Relaxed structures: P63/mmc Ti(10-10) on P3221 SiO2(01-11)

5 cells of Ti(10-10) on 2 of SiO2(01-11), with [2-423] along [1-213]; the film is strained by +1.1% and −2.9% in the plane and +1.1% along its normal. The learned potential PET-MAD placed the film on the substrate, for up to three pairs of terminations. DFT then relaxed up to 6 Å on each side of the interface, with the rest of the substrate held and the rest of the film rigid, and the same atoms of each slab alone.

The strained slab of P63/mmc Ti(10-10) alone (Ti50), relaxed in r2SCAN+rVV10:
50
Lattice="-2.437 6.8404 0 -9.748 0 0 0 0 24" pbc="T T F"
Ti -9.241 0.323 6.551
Ti -3.877 1.693 6.551
Ti -8.263 3.062 6.551
Ti -2.905 4.428 6.551
Ti -7.292 5.794 6.551
Ti -6.559 1.008 7.394
Ti -1.196 2.376 7.393
Ti -5.583 3.744 7.392
Ti -9.971 5.113 7.393
Ti -4.61 6.481 7.394
Ti -4.367 0.322 9.001
Ti -8.753 1.69 9.001
Ti -3.392 3.058 9.001
Ti -7.778 4.426 9.002
Ti -2.417 5.794 9.001
Ti -1.685 1.008 9.887
Ti -6.071 2.376 9.887
Ti -10.458 3.744 9.886
Ti -5.097 5.112 9.886
Ti -9.484 6.481 9.886
Ti -9.239 0.321 11.549
Ti -3.878 1.689 11.549
Ti -8.265 3.057 11.549
Ti -2.903 4.425 11.549
Ti -7.29 5.793 11.549
Ti -6.556 1.01 12.443
Ti -1.194 2.378 12.443
Ti -5.581 3.746 12.443
Ti -9.968 5.114 12.443
Ti -4.606 6.482 12.443
Ti -4.372 0.319 14.097
Ti -8.759 1.687 14.097
Ti -3.397 3.055 14.097
Ti -7.784 4.423 14.097
Ti -2.422 5.791 14.097
Ti -1.689 1.009 14.98
Ti -6.075 2.377 14.98
Ti -10.462 3.745 14.98
Ti -5.101 5.113 14.98
Ti -9.487 6.481 14.98
Ti -9.247 0.302 16.552
Ti -3.886 1.67 16.552
Ti -8.272 3.038 16.552
Ti -2.911 4.407 16.552
Ti -7.298 5.775 16.552
Ti -6.566 0.997 17.405
Ti -1.205 2.365 17.405
Ti -5.591 3.733 17.405
Ti -9.978 5.101 17.405
Ti -4.616 6.469 17.405
